Relaxed structures from a DFT study of interstitial H near the interface of SiO2 on the polar faces of 4H-SiC

They can include metastable forms and reference structures, such as a clean host or a free molecule. Learned potentials proposed many of the starting structures, and made any amorphous part.

A periodic cell (C91H9O63Si120, charge -1), relaxed in r2SCAN:
283
Lattice="11.0972 0 0 -0.4268 11.089 0 -0.8096 0.6209 25.9901" pbc="T T T"
C 4.088 4.607 0.521
C 8.379 8.996 0.517
C 9.317 6.013 0.58
C 3.214 7.619 0.645
C 8.021 1.044 0.701
C 4.977 1.631 0.657
C 6.174 6.827 0.706
C 5.356 9.799 0.745
C 10.919 0.168 0.791
C 1.933 2.386 0.781
C 7.083 3.895 0.784
C 1.022 5.301 0.78
C 0.242 8.297 0.789
C 2.361 10.56 0.762
C 10.057 3.07 0.861
Si 7.958 7.29 1.142
Si 7.129 10.277 1.133
Si 3.668 2.886 1.249
Si 2.796 5.845 1.175
Si 6.653 2.167 1.335
Si 5.77 5.114 1.297
Si 4.93 8.072 1.323
Si 1.943 8.82 1.343
Si 10.019 9.515 1.295
Si 4.091 11.027 1.343
Si 1.511 0.669 1.398
Si 0.654 3.579 1.415
Si 8.8 4.354 1.367
Si -0.19 6.588 1.409
Si 9.68 1.373 1.504
C 2.79 5.835 3.131
C 7.936 7.303 3.124
C 7.092 10.296 3.119
C 6.64 2.145 3.226
C 3.663 2.888 3.176
C 8.776 4.369 3.248
C 5.764 5.099 3.198
C 4.92 8.066 3.207
C 1.946 8.801 3.231
C 10.041 9.523 3.214
C 4.082 11.025 3.229
C 1.519 0.667 3.276
C 9.639 1.388 3.338
C 0.664 3.604 3.288
C -0.194 6.575 3.267
Si 6.229 0.409 3.819
Si 5.354 3.377 3.837
Si 2.384 4.119 3.828
Si 7.482 5.607 3.815
Si 4.489 6.336 3.813
Si 1.529 7.068 3.833
Si 9.609 7.808 3.839
Si 6.655 8.556 3.763
Si 3.234 1.168 3.856
Si 0.249 1.889 3.923
Si 8.34 2.638 3.872
Si 10.481 4.848 3.88
Si 3.652 9.299 3.852
Si 0.651 10.021 3.86
Si 8.765 10.741 3.861
C 6.211 0.406 5.73
C 5.349 3.373 5.742
C 2.38 4.119 5.74
C 7.475 5.599 5.724
C 4.486 6.338 5.722
C 1.523 7.066 5.737
C 9.613 7.805 5.742
C 6.632 8.556 5.695
C 3.223 1.164 5.761
C 0.235 1.891 5.798
C 8.331 2.633 5.76
C 10.475 4.848 5.764
C 3.642 9.297 5.751
C 0.652 10.023 5.764
C 8.757 10.748 5.757
Si 5.765 5.107 6.345
Si 7.898 7.325 6.339
Si 4.925 8.062 6.347
Si 1.515 0.66 6.394
Si 9.609 1.389 6.37
Si 6.622 2.128 6.361
Si 3.649 2.885 6.382
Si 0.671 3.625 6.374
Si 8.757 4.362 6.356
Si 2.794 5.84 6.373
Si -0.19 6.578 6.354
Si 1.939 8.792 6.374
Si 10.039 9.525 6.378
Si 7.052 10.266 6.367
Si 4.077 11.018 6.376
C 8.755 4.355 8.242
C 5.754 5.107 8.237
C -0.189 6.58 8.238
C 7.888 7.329 8.226
C 1.506 0.665 8.289
C 9.601 1.386 8.25
C 6.608 2.12 8.252
C 3.64 2.881 8.286
C 0.669 3.625 8.257
C 2.785 5.839 8.277
C 4.917 8.06 8.254
C 1.934 8.793 8.272
C 10.036 9.531 8.272
C 7.04 10.272 8.272
C 4.064 11.015 8.281
Si 10.061 3.103 8.843
Si 7.016 3.853 8.83
Si 9.185 6.112 8.819
Si 7.898 0.91 8.905
Si 4.909 1.646 8.934
Si 1.934 2.397 8.919
Si 4.059 4.605 8.912
Si 1.075 5.345 8.903
Si 6.19 6.827 8.879
Si 3.216 7.563 8.907
Si 0.222 8.298 8.892
Si 8.32 9.041 8.893
Si 5.336 9.778 8.913
Si 2.358 10.518 8.908
Si -0.641 11.261 8.899
C 10.066 3.091 10.709
C 7.001 3.843 10.687
C 9.178 6.115 10.673
C 7.893 0.916 10.823
C 1.924 2.405 10.83
C 4.055 4.604 10.826
C 1.067 5.34 10.818
C 6.183 6.825 10.783
C 3.211 7.563 10.819
C 0.21 8.292 10.788
C 8.311 9.041 10.795
C 5.327 9.779 10.825
C 2.345 10.52 10.801
C -0.652 11.269 10.796
C 4.897 1.645 10.869
Si 8.747 4.35 11.103
Si 1.488 0.67 11.408
Si 9.601 1.419 11.449
Si 5.787 5.088 11.392
Si -0.243 6.558 11.397
Si 7.897 7.295 11.389
Si 1.913 8.795 11.416
Si 10.028 9.538 11.395
Si 7.035 10.275 11.444
Si 6.621 2.159 11.452
Si 3.616 2.895 11.502
Si 0.618 3.617 11.453
Si 2.779 5.839 11.454
Si 4.918 8.055 11.463
Si 4.037 10.993 11.48
C 8.748 4.334 12.83
C 1.484 0.671 13.267
C 5.824 5.076 13.277
C -0.276 6.53 13.303
C 7.91 7.267 13.291
C 1.887 8.791 13.293
C 10.023 9.552 13.268
C 7.027 10.276 13.339
C 9.591 1.445 13.432
C 6.628 2.172 13.39
C 0.572 3.619 13.408
C 2.79 5.852 13.364
C 4.927 8.049 13.412
C 4.025 10.974 13.407
C 3.589 2.914 13.474
Si 7.645 5.433 13.807
Si 8.364 2.874 13.887
Si 10.205 4.788 13.856
Si 4.559 6.293 13.931
Si 1.429 7.069 13.9
Si 9.604 7.811 13.858
Si 0.623 10.038 13.885
Si 8.736 10.77 13.941
Si 6.171 0.425 13.977
Si 3.165 1.138 13.976
Si 0.23 1.867 13.992
Si 5.355 3.408 13.972
Si 6.669 8.521 13.973
Si 3.562 9.209 14.039
Si 2.248 4.19 14.05
C 8.73 4.401 15.157
H 1.268 7.147 15.346
O 9.542 7.942 15.491
O 0.66 10.2 15.532
O 6.029 0.446 15.592
O 2.94 1.009 15.608
O 5.511 3.623 15.605
O 4.777 6.154 15.563
O 6.991 8.558 15.608
O 8.74 10.51 15.575
O 0.419 1.654 15.654
O 1.965 4.479 15.665
O 3.323 8.93 15.656
Si 8.488 9 16.15
Si 1.507 0.532 16.232
H 8.71 4.441 16.243
Si 5.16 4.904 16.534
H 10.338 1.772 17.078
Si 2.366 5.12 17.112
O 2.434 6.736 17.103
Si 3.056 8.239 17.119
Si 6.154 0.779 17.158
O 7.383 1.811 17.325
O 3.845 4.54 17.407
O 4.811 1.506 17.729
O 6.232 5.287 17.674
O 8.744 8.941 17.719
O 4.512 8.186 17.807
O 1.153 11.479 17.834
O 9.952 1.536 17.933
O 6.005 10.436 17.883
O 2.044 9.092 18.05
O 1.452 4.59 18.338
Si 8.549 2.153 18.397
O 8.668 3.774 18.55
O 8.902 6.465 18.729
Si 5.536 9.089 18.661
Si 1.404 10.289 18.945
Si 8.363 7.982 18.966
Si 4.478 2.242 19.147
O 6.75 8.097 19.057
O 2.922 2.649 19.334
Si 5.825 5.051 19.269
O 5.426 3.499 19.428
Si 8.643 5.068 19.527
Si 1.777 3.729 19.696
H 4.769 5.951 19.723
O 0.023 9.928 19.678
O 8.103 1.432 19.769
O 4.801 9.562 20.005
O 2.439 10.671 20.143
O 0.419 2.993 20.195
O 7.161 5.248 20.16
O 4.908 1.161 20.251
O 9.018 8.543 20.312
O 9.709 4.836 20.712
Si 3.978 10.779 20.663
O 2.25 4.71 20.927
Si 10.051 9.652 20.885
O 9.268 11.016 21.235
Si 8.592 1.106 21.279
Si -0.62 3.542 21.339
O 9.398 2.436 21.771
O 0.713 6.584 21.977
O 7.245 0.842 22.144
O -0.247 9.001 22.135
O 4.349 10.72 22.223
Si 1.472 5.19 22.29
O 0.309 4.074 22.564
H 7.931 8.263 22.751
Si 0.01 7.651 22.974
O 8.218 9.14 23.013
Si 5.566 11.418 23.064
O 2.421 5.427 23.578
O 9.726 7.048 23.641
O 5.294 1.488 23.935
O 1.1 7.894 24.148
O 4.107 3.652 24.199
O 6.06 10.371 24.155
O 8.611 4.705 24.337
O 4.998 5.938 24.3
O 3.907 8.151 24.262
O 2.331 10.089 24.325
O 2.669 1.555 24.37
O 9.941 2.356 24.416
O 6.698 7.993 24.403
Si 7.485 9.602 24.44
O 8.495 10.979 24.397
O -0.013 11.348 24.35
Si 3.633 5.11 24.62
Si 4.116 2.17 24.769
Si 5.274 7.447 24.837
Si 2.433 8.547 24.789
Si 10.087 0.802 24.918
Si 9.349 6.08 24.902
Si 1.494 11.322 24.907
Si 8.811 3.275 25.121
O 7.51 2.225 25.324
O -0.188 5.71 25.376
H 4.486 10.399 25.642
H 1.028 3.021 25.677
H 6.288 4.518 25.679
H -0.575 8.874 25.683

A periodic cell (C91H9O63Si120, charge -1), relaxed in r2SCAN:
283
Lattice="11.0972 0 0 -0.4268 11.089 0 -0.8096 0.6209 25.9901" pbc="T T T"
C 4.084 4.612 0.507
C 9.31 6.039 0.554
C 3.196 7.627 0.626
C 8.349 9.04 0.582
C 8.003 1.067 0.721
C 4.963 1.638 0.666
C 6.166 6.844 0.693
C 5.345 9.815 0.739
C 10.901 0.192 0.801
C 1.92 2.401 0.782
C 7.07 3.913 0.787
C 1.005 5.315 0.781
C 0.228 8.317 0.796
C 2.343 10.573 0.753
C 10.041 3.091 0.876
Si 7.945 7.301 1.147
Si 3.657 2.898 1.247
Si 2.784 5.852 1.163
Si 7.102 10.311 1.175
Si 6.636 2.189 1.345
Si 5.76 5.132 1.291
Si 4.916 8.083 1.306
Si 1.929 8.829 1.336
Si 10.013 9.539 1.316
Si 4.072 11.037 1.342
Si 1.498 0.685 1.399
Si 0.64 3.595 1.419
Si 8.79 4.383 1.358
Si -0.207 6.604 1.399
Si 9.663 1.397 1.518
C 2.78 5.845 3.123
C 7.924 7.315 3.126
C 7.073 10.315 3.136
C 6.625 2.16 3.233
C 3.651 2.901 3.175
C 8.763 4.387 3.245
C 5.752 5.114 3.194
C 4.907 8.078 3.197
C 1.936 8.812 3.226
C 10.03 9.54 3.225
C 4.068 11.034 3.228
C 1.507 0.679 3.276
C 9.626 1.403 3.348
C 0.653 3.616 3.291
C -0.208 6.587 3.263
Si 6.211 0.425 3.828
Si 5.341 3.392 3.837
Si 2.373 4.131 3.825
Si 7.469 5.62 3.815
Si 4.477 6.348 3.807
Si 1.517 7.077 3.825
Si 9.599 7.818 3.84
Si 6.639 8.567 3.763
Si 3.64 9.308 3.848
Si 3.222 1.18 3.854
Si 0.239 1.902 3.925
Si 8.327 2.655 3.873
Si 10.469 4.861 3.878
Si 0.643 10.032 3.862
Si 8.752 10.756 3.87
C 6.198 0.416 5.734
C 5.338 3.383 5.742
C 2.37 4.128 5.739
C 7.464 5.608 5.724
C 4.475 6.347 5.718
C 1.512 7.074 5.731
C 9.603 7.814 5.742
C 6.62 8.564 5.694
C 3.632 9.305 5.749
C 3.213 1.173 5.76
C 0.225 1.899 5.8
C 8.32 2.644 5.761
C 10.465 4.856 5.763
C 0.643 10.031 5.764
C 8.746 10.758 5.762
Si 5.754 5.117 6.343
Si 7.887 7.333 6.337
Si 4.914 8.069 6.345
Si 1.506 0.668 6.393
Si 9.598 1.399 6.37
Si 6.61 2.139 6.361
Si 3.639 2.894 6.38
Si 0.661 3.634 6.372
Si 8.746 4.372 6.356
Si 2.784 5.849 6.369
Si -0.2 6.586 6.351
Si 1.929 8.799 6.371
Si 10.029 9.533 6.377
Si 7.04 10.274 6.367
Si 4.065 11.026 6.375
C 9.592 1.391 8.249
C 8.745 4.36 8.24
C 5.744 5.113 8.235
C -0.198 6.585 8.235
C 7.879 7.334 8.224
C 1.497 0.67 8.287
C 6.598 2.125 8.252
C 3.631 2.886 8.283
C 0.66 3.63 8.255
C 2.776 5.844 8.273
C 4.907 8.065 8.251
C 1.925 8.797 8.269
C 10.027 9.536 8.27
C 7.031 10.277 8.271
C 4.054 11.02 8.279
Si 10.052 3.107 8.84
Si 7.008 3.858 8.828
Si 9.177 6.116 8.816
Si 7.889 0.915 8.903
Si 4.9 1.65 8.931
Si 1.925 2.401 8.916
Si 4.05 4.609 8.909
Si 1.067 5.349 8.899
Si 6.181 6.832 8.876
Si 3.207 7.567 8.903
Si 0.213 8.302 8.889
Si 8.312 9.045 8.889
Si 5.327 9.782 8.91
Si 2.349 10.522 8.905
Si -0.649 11.265 8.896
C 10.058 3.091 10.706
C 6.993 3.844 10.684
C 9.171 6.116 10.669
C 7.886 0.917 10.82
C 1.917 2.406 10.826
C 4.048 4.606 10.822
C 1.061 5.341 10.813
C 6.176 6.826 10.78
C 3.204 7.564 10.815
C 0.203 8.293 10.785
C 8.305 9.041 10.79
C 5.32 9.779 10.821
C 2.338 10.52 10.797
C -0.659 11.27 10.793
C 4.89 1.646 10.866
Si 8.74 4.351 11.1
Si 1.481 0.67 11.403
Si 9.594 1.419 11.447
Si 6.614 2.158 11.448
Si 0.611 3.618 11.447
Si 5.78 5.089 11.387
Si 2.772 5.84 11.45
Si -0.249 6.558 11.391
Si 7.891 7.295 11.383
Si 1.906 8.795 11.412
Si 10.021 9.538 11.391
Si 7.03 10.274 11.436
Si 3.609 2.896 11.497
Si 4.91 8.055 11.459
Si 4.03 10.992 11.476
C 8.741 4.331 12.826
C 1.479 0.668 13.261
C 5.818 5.073 13.273
C -0.282 6.526 13.296
C 7.904 7.263 13.283
C 1.881 8.788 13.289
C 10.018 9.549 13.263
C 7.024 10.269 13.329
C 9.585 1.441 13.432
C 6.623 2.167 13.387
C 0.566 3.617 13.401
C 2.784 5.85 13.36
C 4.92 8.045 13.408
C 4.02 10.97 13.402
C 3.584 2.911 13.467
Si 7.639 5.43 13.802
Si 9.599 7.806 13.848
Si 8.359 2.87 13.884
Si 10.199 4.785 13.851
Si 4.554 6.289 13.927
Si 1.422 7.065 13.894
Si 0.618 10.035 13.879
Si 8.731 10.764 13.939
Si 6.17 0.415 13.965
Si 3.161 1.135 13.968
Si 0.227 1.865 13.984
Si 5.35 3.404 13.966
Si 2.243 4.185 14.041
Si 6.663 8.516 13.963
Si 3.556 9.204 14.037
C 8.725 4.398 15.153
H 1.258 7.144 15.34
O 9.538 7.929 15.481
O 0.656 10.197 15.526
O 6.055 0.403 15.58
O 2.941 1.004 15.6
O 0.423 1.652 15.646
O 5.509 3.616 15.599
O 4.775 6.149 15.56
O 6.982 8.544 15.598
O 8.732 10.493 15.573
O 1.963 4.464 15.656
O 3.315 8.919 15.655
Si 8.479 8.98 16.141
Si 1.508 0.527 16.222
H 8.705 4.438 16.24
Si 5.16 4.896 16.529
H 10.36 1.763 17.037
Si 6.173 0.725 17.146
Si 2.362 5.102 17.102
O 2.412 6.718 17.094
Si 3.039 8.219 17.113
O 7.407 1.745 17.335
O 3.845 4.535 17.399
O 4.827 1.463 17.686
O 6.234 5.268 17.67
O 8.728 8.894 17.71
O 4.487 8.155 17.813
O 1.161 11.468 17.823
O 9.99 1.507 17.892
O 6.003 10.384 17.879
O 2.02 9.069 18.043
O 1.455 4.554 18.325
Si 8.586 2.093 18.387
O 8.669 3.714 18.545
O 8.894 6.405 18.716
Si 5.527 9.042 18.663
Si 8.347 7.919 18.944
Si 1.404 10.28 18.932
O 6.735 8.038 19.045
Si 4.488 2.193 19.101
O 2.924 2.57 19.255
Si 5.826 5.011 19.262
O 5.417 3.459 19.396
Si 8.644 5.008 19.523
Si 1.804 3.66 19.654
H 4.775 5.911 19.728
O 0.006 9.954 19.666
O 8.197 1.339 19.76
O 4.807 9.52 20.014
O 2.44 10.638 20.136
O 4.923 1.116 20.206
O 0.442 2.94 20.164
O 7.163 5.184 20.155
O 9.018 8.489 20.279
O 9.715 4.766 20.699
Si 3.983 10.749 20.652
Si 10.055 9.582 20.849
O 2.343 4.591 20.892
Si 8.613 1.049 21.295
Si -0.583 3.49 21.32
O 9.193 10.857 21.358
O 9.478 2.345 21.77
O 0.894 6.549 21.848
O 7.223 0.87 22.112
O -0.256 8.894 22.089
Si 1.561 5.122 22.229
O 4.342 10.727 22.215
O 0.363 4.047 22.517
Si 0.081 7.51 22.874
Si 5.583 11.388 23.055
O 9.866 6.708 23.406
O 2.469 5.349 23.545
H 9.492 9.549 23.676
O 5.3 1.386 24.011
O 8.866 8.883 23.968
O 6.151 10.272 24.024
O 1.121 7.824 24.084
O 4.196 3.631 24.216
O 5.007 5.962 24.285
O 3.91 8.182 24.256
O 2.248 10.073 24.3
O 2.665 1.555 24.367
O 9.943 2.424 24.443
O 8.542 4.709 24.358
O 6.723 8.023 24.405
O 8.373 11.147 24.398
O -0.067 11.367 24.352
Si 3.673 5.089 24.608
Si 7.538 9.606 24.63
Si 4.124 2.147 24.784
Si 9.358 6.076 24.825
Si 5.291 7.476 24.814
Si 2.413 8.533 24.759
Si 10.044 0.866 24.931
Si 1.458 11.33 24.897
Si 8.778 3.303 25.144
O 7.477 2.261 25.348
O -0.196 5.734 25.382
H 4.491 10.423 25.634
H 1.014 3.041 25.678
H 6.276 4.529 25.683
H -0.614 8.888 25.692

A periodic cell (C91H9O63Si120, charge -1), relaxed in r2SCAN:
283
Lattice="11.0972 0 0 -0.4268 11.089 0 -0.8096 0.6209 25.9901" pbc="T T T"
C 4.082 4.632 0.5
C 4.971 1.629 0.609
C 6.237 6.823 0.626
C 3.223 7.612 0.618
C 10.893 0.103 0.749
C 8.011 1.026 0.723
C 1.926 2.372 0.741
C 0.974 5.302 0.695
C 9.298 6.017 0.654
C 8.322 9.024 0.663
C 2.358 10.545 0.745
C 10.064 3.02 0.814
C 7.08 3.875 0.756
C 0.225 8.279 0.797
C 5.349 9.797 0.767
Si 2.758 5.846 1.132
Si 3.661 2.892 1.21
Si 5.783 5.115 1.248
Si 7.964 7.254 1.218
Si 6.643 2.164 1.313
Si 8.805 4.333 1.339
Si 4.946 8.05 1.281
Si 1.94 8.8 1.323
Si 10.025 9.49 1.349
Si 7.079 10.307 1.253
Si 4.077 11.028 1.329
Si 1.499 0.652 1.356
Si 0.645 3.581 1.357
Si -0.202 6.561 1.4
Si 9.675 1.35 1.49
C 3.657 2.884 3.144
C 2.777 5.829 3.103
C 1.507 0.656 3.243
C 6.631 2.135 3.21
C 8.775 4.343 3.232
C 5.765 5.098 3.163
C 7.928 7.297 3.158
C 4.926 8.048 3.18
C 1.945 8.791 3.216
C 10.037 9.51 3.239
C 7.074 10.295 3.175
C 4.075 11.023 3.216
C 9.639 1.369 3.327
C 0.66 3.597 3.251
C -0.194 6.565 3.27
Si 6.21 0.414 3.833
Si 3.223 1.165 3.831
Si 5.349 3.375 3.81
Si 2.375 4.114 3.798
Si 7.481 5.585 3.808
Si 4.482 6.323 3.785
Si 1.524 7.056 3.822
Si 6.642 8.542 3.784
Si 3.652 9.287 3.828
Si 0.248 1.886 3.9
Si 8.337 2.623 3.858
Si 10.48 4.835 3.862
Si 9.614 7.788 3.853
Si 0.656 10.012 3.855
Si 8.764 10.735 3.879
C 6.204 0.404 5.734
C 3.218 1.159 5.742
C 8.329 2.621 5.75
C 5.347 3.368 5.722
C 2.377 4.112 5.719
C 7.475 5.586 5.717
C 4.485 6.329 5.703
C 1.524 7.06 5.729
C 9.614 7.796 5.749
C 6.628 8.547 5.703
C 3.644 9.289 5.735
C 0.235 1.884 5.781
C 10.475 4.837 5.752
C 0.655 10.017 5.758
C 8.757 10.741 5.766
Si 8.759 4.351 6.346
Si 5.763 5.1 6.332
Si -0.187 6.567 6.347
Si 7.897 7.314 6.337
Si 4.921 8.052 6.34
Si 1.514 0.656 6.383
Si 9.611 1.384 6.365
Si 6.619 2.126 6.353
Si 3.647 2.881 6.363
Si 0.672 3.617 6.36
Si 2.795 5.832 6.358
Si 1.941 8.784 6.364
Si 10.042 9.517 6.378
Si 7.048 10.26 6.369
Si 4.071 11.012 6.366
C 9.605 1.382 8.245
C 6.61 2.117 8.245
C 0.672 3.619 8.247
C 8.758 4.349 8.234
C 5.756 5.102 8.226
C -0.185 6.573 8.233
C 7.89 7.322 8.223
C 4.916 8.054 8.247
C 1.508 0.66 8.28
C 3.643 2.875 8.271
C 2.788 5.832 8.266
C 1.937 8.787 8.264
C 10.04 9.525 8.27
C 7.042 10.268 8.271
C 4.064 11.01 8.272
Si 10.066 3.098 8.836
Si 7.02 3.849 8.822
Si 9.19 6.105 8.813
Si 7.901 0.907 8.899
Si 4.911 1.642 8.923
Si 1.938 2.392 8.909
Si 4.062 4.599 8.901
Si 1.08 5.338 8.895
Si 6.192 6.821 8.872
Si 3.218 7.557 8.899
Si 0.226 8.292 8.886
Si 8.324 9.036 8.889
Si 5.337 9.773 8.905
Si 2.36 10.513 8.901
Si -0.636 11.257 8.893
C 10.073 3.088 10.703
C 7.007 3.84 10.68
C 9.185 6.112 10.668
C 7.901 0.914 10.818
C 1.931 2.401 10.823
C 4.061 4.601 10.816
C 1.075 5.335 10.811
C 6.189 6.822 10.777
C 3.216 7.56 10.813
C 0.217 8.288 10.784
C 8.318 9.038 10.792
C 5.332 9.776 10.818
C 2.35 10.516 10.796
C -0.644 11.266 10.792
C 4.903 1.642 10.861
Si 8.755 4.347 11.097
Si 1.495 0.667 11.404
Si 9.609 1.417 11.444
Si 6.628 2.156 11.444
Si 0.627 3.614 11.448
Si 5.793 5.085 11.383
Si 2.787 5.835 11.447
Si -0.235 6.554 11.39
Si 7.904 7.292 11.382
Si 1.92 8.792 11.413
Si 10.036 9.535 11.391
Si 7.041 10.273 11.438
Si 3.623 2.892 11.493
Si 4.924 8.052 11.457
Si 4.043 10.99 11.473
C 8.757 4.332 12.824
C 1.494 0.669 13.265
C 5.833 5.074 13.27
C -0.267 6.527 13.297
C 7.919 7.265 13.284
C 1.897 8.79 13.293
C 10.034 9.552 13.265
C 7.035 10.276 13.335
C 9.603 1.445 13.43
C 6.637 2.17 13.385
C 0.583 3.618 13.407
C 2.801 5.851 13.357
C 4.937 8.048 13.407
C 4.034 10.973 13.399
C 3.6 2.912 13.466
Si 7.655 5.431 13.799
Si 9.614 7.809 13.85
Si 8.374 2.872 13.882
Si 10.214 4.786 13.851
Si 4.57 6.291 13.923
Si 1.439 7.066 13.895
Si 0.635 10.038 13.888
Si 8.746 10.771 13.933
Si 6.178 0.425 13.974
Si 3.178 1.138 13.969
Si 0.244 1.866 13.992
Si 5.365 3.407 13.964
Si 2.262 4.19 14.045
Si 6.679 8.52 13.967
Si 3.573 9.209 14.036
C 8.739 4.401 15.15
H 1.28 7.141 15.343
O 9.554 7.941 15.483
O 0.681 10.205 15.538
O 6.023 0.45 15.591
O 2.965 1.014 15.603
O 5.522 3.62 15.599
O 4.798 6.156 15.556
O 7.004 8.559 15.603
O 8.751 10.513 15.568
O 0.443 1.654 15.656
O 1.996 4.482 15.663
O 3.343 8.939 15.658
Si 8.503 9.002 16.139
Si 1.537 0.536 16.236
H 8.719 4.443 16.236
Si 5.185 4.906 16.527
H 10.372 1.78 17.062
Si 2.398 5.13 17.106
O 2.463 6.747 17.098
Si 3.086 8.249 17.122
Si 6.173 0.777 17.156
O 7.398 1.821 17.298
O 3.877 4.551 17.409
O 6.266 5.289 17.661
O 8.77 8.95 17.707
O 4.837 1.479 17.776
O 4.54 8.199 17.813
O 1.214 11.492 17.841
O 9.972 1.539 17.909
O 6.051 10.435 17.871
O 2.082 9.101 18.067
O 1.486 4.602 18.331
Si 8.569 2.159 18.366
O 8.69 3.777 18.533
O 8.936 6.468 18.699
Si 5.578 9.094 18.658
Si 8.398 7.982 18.948
O 6.785 8.092 19.047
Si 1.472 10.311 18.963
Si 4.523 2.245 19.185
Si 5.868 5.05 19.257
O 2.982 2.697 19.379
O 5.499 3.49 19.421
Si 8.682 5.076 19.507
O 8.121 1.42 19.731
Si 1.821 3.774 19.706
H 4.802 5.935 19.717
O 0.077 9.982 19.695
O 4.871 9.58 20.012
O 7.203 5.26 20.149
O 0.473 3.008 20.182
O 2.511 10.663 20.174
O 4.939 1.183 20.319
O 9.067 8.548 20.285
O 9.754 4.848 20.682
Si 4.054 10.778 20.708
O 2.243 4.796 20.921
Si 10.087 9.663 20.861
Si 8.624 1.13 21.237
Si -0.573 3.56 21.317
O 9.216 10.966 21.259
O 9.452 2.439 21.703
O 0.629 6.625 21.976
O 7.307 0.905 22.151
O -0.299 9.053 22.167
Si 1.439 5.261 22.283
O 4.501 10.689 22.262
O 0.343 4.08 22.551
Si -0.033 7.691 23.012
Si 5.6 11.591 23.074
O 2.365 5.558 23.571
H 7.15 5.678 23.615
O 5.216 1.716 23.728
O 9.662 7.193 23.657
O 1.131 7.97 24.111
O 3.925 3.714 24.176
O 8.916 4.479 24.189
O 4.948 5.973 24.188
O 6.584 8.487 24.172
O 2.632 1.544 24.342
O 9.864 2.06 24.315
O 3.987 8.167 24.278
O 2.452 10.106 24.328
O 8.696 10.463 24.282
O 0.027 11.186 24.332
O 7.372 6.236 24.366
O 6.163 10.866 24.385
Si 3.575 5.2 24.593
Si 4.054 2.231 24.71
Si 5.435 7.446 24.728
Si 9.054 6.1 24.785
Si 2.497 8.546 24.759
Si 7.296 9.799 24.809
Si 1.53 11.281 24.893
Si 9.673 11.646 24.872
Si 8.891 3.139 25.063
O 7.535 2.129 25.328
O -0.328 5.794 25.329
H 1.029 3.006 25.636
H 6.302 4.501 25.651
H -0.612 8.844 25.693
H 4.51 10.43 25.666
